Relaxed structures: BeZn3Se4

In BeZn3Se4, one Se atom in 16 was replaced by S, As or Te. All runs used one cell of 32 atoms, in which the atoms and the lattice relaxed.

BeZn3Se4 (P-43m), relaxed in r2SCAN+D4:
{"group": "P-43m", "cell": {"a": 5.519}, "sites": [["Be", "1a", 0, 0, 0], ["Se", "4e", 0.2367, 0.2367, 0.2367], ["Zn", "3c", 0, 0.5, 0.5]]}

BeZn3Se4 (P-43m), relaxed in HISS:
{"group": "P-43m", "cell": {"a": 5.532}, "sites": [["Be", "1a", 0, 0, 0], ["Se", "4e", 0.2363, 0.2363, 0.2363], ["Zn", "3c", 0, 0.5, 0.5]]}

S substituting for Se in BeZn3Se4 (P-43m), 1 in 16, relaxed in r2SCAN:
{"group": "R3m", "cell": {"a": 15.625, "c": 9.558}, "sites": [["Be", "3a", 0, 0, 0.5104], ["Be", "9b", 0.1667, 0.3334, 0.8324], ["S", "3a", 0, 0, 0.7359], ["Se", "9b", 0.0001, 0.5, 0.7369], ["Se", "9b", 0.0785, 0.1569, 0.4232], ["Se", "9b", 0.1748, 0.0874, 0.0857], ["Se", "18c", 0.0088, 0.2532, 0.7546], ["Zn", "9b", 0.083, 0.166, 0.1679], ["Zn", "9b", 0.1609, 0.0804, 0.8297], ["Zn", "18c", 0.0006, 0.2506, 0.4998]]}

S substituting for Se in BeZn3Se4 (P-43m), 1 in 16, relaxed in PBEsol:
{"group": "R3m", "cell": {"a": 15.532, "c": 9.501}, "sites": [["Be", "3a", 0, 0, 0.5107], ["Be", "9b", 0.1667, 0.3335, 0.8324], ["S", "3a", 0, 0, 0.7358], ["Se", "9b", 0.0001, 0.5, 0.7366], ["Se", "9b", 0.0783, 0.1566, 0.4234], ["Se", "9b", 0.1751, 0.0875, 0.0857], ["Se", "18c", 0.009, 0.2533, 0.7547], ["Zn", "9b", 0.083, 0.166, 0.1679], ["Zn", "9b", 0.1607, 0.0803, 0.8296], ["Zn", "18c", 0.0007, 0.2506, 0.4997]]}

S substituting for Se in BeZn3Se4 (P-43m), 1 in 16, relaxed in r2SCAN+D4:
{"group": "R3m", "cell": {"a": 15.567, "c": 9.522}, "sites": [["Be", "3a", 0, 0, 0.5104], ["Be", "9b", 0.1667, 0.3334, 0.8324], ["S", "3a", 0, 0, 0.7358], ["Se", "9b", 0.0001, 0.5, 0.7368], ["Se", "9b", 0.0784, 0.1568, 0.4233], ["Se", "9b", 0.1749, 0.0874, 0.0857], ["Se", "18c", 0.0088, 0.2532, 0.7546], ["Zn", "9b", 0.083, 0.1661, 0.1679], ["Zn", "9b", 0.1608, 0.0804, 0.8297], ["Zn", "18c", 0.0006, 0.2506, 0.4998]]}

S substituting for Se in BeZn3Se4 (P-43m), 1 in 16, relaxed in HSE06:
{"group": "R3m", "cell": {"a": 15.688, "c": 9.595}, "sites": [["Be", "3a", 0, 0, 0.5105], ["Be", "9b", 0.1667, 0.3334, 0.8325], ["S", "3a", 0, 0, 0.7347], ["Se", "9b", 0.0001, 0.5, 0.7357], ["Se", "9b", 0.0781, 0.1561, 0.4237], ["Se", "9b", 0.1756, 0.0878, 0.0861], ["Se", "18c", 0.0096, 0.2536, 0.7549], ["Zn", "9b", 0.083, 0.166, 0.1679], ["Zn", "9b", 0.1611, 0.0805, 0.8296], ["Zn", "18c", 0.0006, 0.2506, 0.4998]]}

S substituting for Se in BeZn3Se4 (P-43m), 1 in 16, relaxed in HISS:
{"group": "R3m", "cell": {"a": 15.604, "c": 9.544}, "sites": [["Be", "3a", 0, 0, 0.5105], ["Be", "9b", 0.1667, 0.3334, 0.8325], ["S", "3a", 0, 0, 0.7355], ["Se", "9b", 0.0001, 0.5, 0.7365], ["Se", "9b", 0.0783, 0.1566, 0.4234], ["Se", "9b", 0.1751, 0.0875, 0.0859], ["Se", "18c", 0.0091, 0.2534, 0.7547], ["Zn", "9b", 0.083, 0.1661, 0.1679], ["Zn", "9b", 0.161, 0.0805, 0.8297], ["Zn", "18c", 0.0006, 0.2506, 0.4997]]}

As substituting for Se in BeZn3Se4 (P-43m), 1 in 16, relaxed in r2SCAN:
{"group": "R3m", "cell": {"a": 15.651, "c": 9.607}, "sites": [["As", "3a", 0, 0, 0.732], ["Be", "3a", 0, 0, 0.5], ["Be", "9b", 0.0002, 0.5001, 0.5002], ["Se", "9b", 0.0793, 0.1586, 0.4196], ["Se", "9b", 0.1668, 0.3336, 0.0704], ["Se", "9b", 0.1759, 0.0879, 0.0874], ["Se", "18c", 0.0086, 0.2542, 0.7552], ["Zn", "9b", 0.0834, 0.1667, 0.1658], ["Zn", "9b", 0.161, 0.0805, 0.833], ["Zn", "18c", 0.0003, 0.2498, 0.5013]]}

As substituting for Se in BeZn3Se4 (P-43m), 1 in 16, relaxed in PBEsol:
{"group": "R3m", "cell": {"a": 15.56, "c": 9.546}, "sites": [["As", "3a", 0, 0, 0.7313], ["Be", "3a", 0, 0, 0.4988], ["Be", "9b", 0.0002, 0.5001, 0.5002], ["Se", "9b", 0.0792, 0.1584, 0.4198], ["Se", "9b", 0.1668, 0.3336, 0.0701], ["Se", "9b", 0.1761, 0.088, 0.0875], ["Se", "18c", 0.0087, 0.2542, 0.7555], ["Zn", "9b", 0.0834, 0.1667, 0.1657], ["Zn", "9b", 0.161, 0.0805, 0.8329], ["Zn", "18c", 0.0002, 0.2498, 0.5014]]}

As substituting for Se in BeZn3Se4 (P-43m), 1 in 16, relaxed in r2SCAN+D4:
{"group": "R3m", "cell": {"a": 15.591, "c": 9.571}, "sites": [["As", "3a", 0, 0, 0.7318], ["Be", "3a", 0, 0, 0.4998], ["Be", "9b", 0.0003, 0.5001, 0.5003], ["Se", "9b", 0.0793, 0.1586, 0.4196], ["Se", "9b", 0.1668, 0.3336, 0.0703], ["Se", "9b", 0.176, 0.088, 0.0874], ["Se", "18c", 0.0086, 0.2542, 0.7553], ["Zn", "9b", 0.0833, 0.1667, 0.1657], ["Zn", "9b", 0.1611, 0.0805, 0.833], ["Zn", "18c", 0.0003, 0.2498, 0.5013]]}

Te substituting for Se in BeZn3Se4 (P-43m), 1 in 16, relaxed in r2SCAN:
{"group": "R3m", "cell": {"a": 15.747, "c": 9.653}, "sites": [["Be", "3a", 0, 0, 0.4855], ["Be", "9b", 0.0001, 0.5001, 0.5015], ["Se", "9b", 0.0796, 0.1591, 0.4176], ["Se", "9b", 0.1667, 0.3334, 0.0699], ["Se", "9b", 0.1767, 0.0884, 0.0907], ["Se", "18c", 0.0088, 0.2564, 0.7543], ["Te", "3a", 0, 0, 0.7386], ["Zn", "9b", 0.0838, 0.1676, 0.1646], ["Zn", "9b", 0.1756, 0.0878, 0.8385], ["Zn", "18c", 0.0844, 0.4168, 0.167]]}

Te substituting for Se in BeZn3Se4 (P-43m), 1 in 16, relaxed in PBEsol:
{"group": "R3m", "cell": {"a": 15.65, "c": 9.595}, "sites": [["Be", "3a", 0, 0, 0.4854], ["Be", "9b", 0.0002, 0.5001, 0.5014], ["Se", "9b", 0.0795, 0.1589, 0.4177], ["Se", "9b", 0.1667, 0.3335, 0.0695], ["Se", "9b", 0.1769, 0.0884, 0.0909], ["Se", "18c", 0.0091, 0.2565, 0.7544], ["Te", "3a", 0, 0, 0.7379], ["Zn", "9b", 0.0838, 0.1676, 0.1646], ["Zn", "9b", 0.1756, 0.0878, 0.8386], ["Zn", "18c", 0.0845, 0.4168, 0.167]]}

Te substituting for Se in BeZn3Se4 (P-43m), 1 in 16, relaxed in r2SCAN+D4:
{"group": "R3m", "cell": {"a": 15.687, "c": 9.617}, "sites": [["Be", "3a", 0, 0, 0.4855], ["Be", "9b", 0.0002, 0.5001, 0.5015], ["Se", "9b", 0.0796, 0.1591, 0.4176], ["Se", "9b", 0.1667, 0.3334, 0.0698], ["Se", "9b", 0.1768, 0.0884, 0.0907], ["Se", "18c", 0.0089, 0.2564, 0.7543], ["Te", "3a", 0, 0, 0.7386], ["Zn", "9b", 0.0838, 0.1675, 0.1645], ["Zn", "9b", 0.1757, 0.0878, 0.8385], ["Zn", "18c", 0.0845, 0.4168, 0.167]]}

Te substituting for Se in BeZn3Se4 (P-43m), 1 in 16, relaxed in HSE06:
{"group": "R3m", "cell": {"a": 15.806, "c": 9.692}, "sites": [["Be", "3a", 0, 0, 0.4858], ["Be", "9b", 0.0001, 0.5001, 0.5014], ["Se", "9b", 0.0791, 0.1583, 0.418], ["Se", "9b", 0.1667, 0.3334, 0.0687], ["Se", "9b", 0.1775, 0.0887, 0.091], ["Se", "18c", 0.0096, 0.2567, 0.7547], ["Te", "3a", 0, 0, 0.7373], ["Zn", "9b", 0.0838, 0.1676, 0.1647], ["Zn", "9b", 0.1754, 0.0877, 0.8387], ["Zn", "18c", 0.0844, 0.4167, 0.1669]]}

Te substituting for Se in BeZn3Se4 (P-43m), 1 in 16, relaxed in HISS:
{"group": "R3m", "cell": {"a": 15.723, "c": 9.639}, "sites": [["Be", "3a", 0, 0, 0.4856], ["Be", "9b", 0.0001, 0.5001, 0.5014], ["Se", "9b", 0.0794, 0.1588, 0.4177], ["Se", "9b", 0.1667, 0.3334, 0.0695], ["Se", "9b", 0.177, 0.0885, 0.0908], ["Se", "18c", 0.0091, 0.2565, 0.7544], ["Te", "3a", 0, 0, 0.738], ["Zn", "9b", 0.0838, 0.1676, 0.1647], ["Zn", "9b", 0.1755, 0.0878, 0.8386], ["Zn", "18c", 0.0844, 0.4168, 0.1669]]}
